Relaxed crystal structures

Cr3SbS6 (R3), relaxed in r2SCAN:
{"group": "R3", "cell": {"a": 6.275, "c": 16.676}, "sites": [["Sb", "3a", 0, 0, 0.362], ["Cr", "3a", 0, 0, 0.1644], ["Cr", "3a", 0, 0, 0.6598], ["Cr", "3a", 0, 0, 0.8539], ["S", "9b", 0.3118, -0.0101, 0.2534], ["S", "9b", 0.6917, -0.0424, 0.7606]]}

ScCr3S6 (R3), relaxed in r2SCAN:
{"group": "R3", "cell": {"a": 6.136, "c": 16.65}, "sites": [["Sc", "3a", 0, 0, 0.356], ["Cr", "3a", 0, 0, 0.1658], ["Cr", "3a", 0, 0, 0.6617], ["Cr", "3a", 0, 0, 0.8521], ["S", "9b", 0.3161, -0.0019, 0.2559], ["S", "9b", 0.6897, -0.019, 0.7606]]}

Cr2S3 (R3), relaxed in r2SCAN:
{"group": "R3", "cell": {"a": 5.899, "c": 33.423}, "sites": [["Cr", "3a", 0, 0, 0.1667], ["Cr", "3a", 0, 0, 0.3308], ["Cr", "3a", 0, 0, 0.4197], ["Cr", "3a", 0, 0, 0.5794], ["Cr", "3a", 0, 0, 0.6676], ["Cr", "3a", 0, 0, 0.7479], ["Cr", "3a", 0, 0, 0.8353], ["Cr", "3a", 0, 0, 0.9203], ["S", "9b", 0.327, -0.0102, 0.0416], ["S", "9b", 0.6799, -0.0009, 0.6246], ["S", "9b", 0.6734, -0.0054, 0.7919], ["S", "9b", 0.3217, -0.0072, 0.8758]]}

CoCr3S6 (R3), relaxed in r2SCAN:
{"group": "R3", "cell": {"a": 5.941, "c": 15.995}, "sites": [["Co", "3a", 0, 0, 0.346], ["Cr", "3a", 0, 0, 0.1542], ["Cr", "3a", 0, 0, 0.6563], ["Cr", "3a", 0, 0, 0.8495], ["S", "9b", 0.3025, 0.0032, 0.2541], ["S", "9b", 0.6935, 0.0126, 0.7505]]}

Cr3VS6 (R3), relaxed in r2SCAN:
{"group": "R3", "cell": {"a": 6.056, "c": 16.258}, "sites": [["V", "3a", 0, 0, 0.339], ["Cr", "3a", 0, 0, 0.1511], ["Cr", "3a", 0, 0, 0.65], ["Cr", "3a", 0, 0, 0.8406], ["S", "9b", 0.3117, 0.0005, 0.2461], ["S", "9b", 0.6909, -0.0003, 0.7467]]}

MnCr3S6 (R3), relaxed in r2SCAN:
{"group": "R3", "cell": {"a": 6.065, "c": 16.353}, "sites": [["Mn", "3a", 0, 0, 0], ["Cr", "3a", 0, 0, 0.1916], ["Cr", "3a", 0, 0, 0.5013], ["Cr", "3a", 0, 0, 0.6927], ["S", "9b", 0.0003, 0.3099, 0.0974], ["S", "9b", 0.029, 0.6702, 0.2628]]}

MnCr2TiS6 (R3), relaxed in r2SCAN:
{"group": "R3", "cell": {"a": 6.095, "c": 16.472}, "sites": [["Mn", "3a", 0, 0, 0.36], ["Cr", "3a", 0, 0, 0.1718], ["Ti", "3a", 0, 0, 0.6672], ["Cr", "3a", 0, 0, 0.8517], ["S", "9b", 0.3212, -0.0018, 0.2579], ["S", "9b", 0.6802, -0.0185, 0.7629]]}

InCr3S6 (R3), relaxed in r2SCAN:
{"group": "R3", "cell": {"a": 6.184, "c": 16.591}, "sites": [["In", "3a", 0, 0, 0.362], ["Cr", "3a", 0, 0, 0.162], ["Cr", "3a", 0, 0, 0.655], ["Cr", "3a", 0, 0, 0.85], ["S", "9b", 0.3125, -0.0045, 0.2513], ["S", "9b", 0.6918, -0.0285, 0.7559]]}
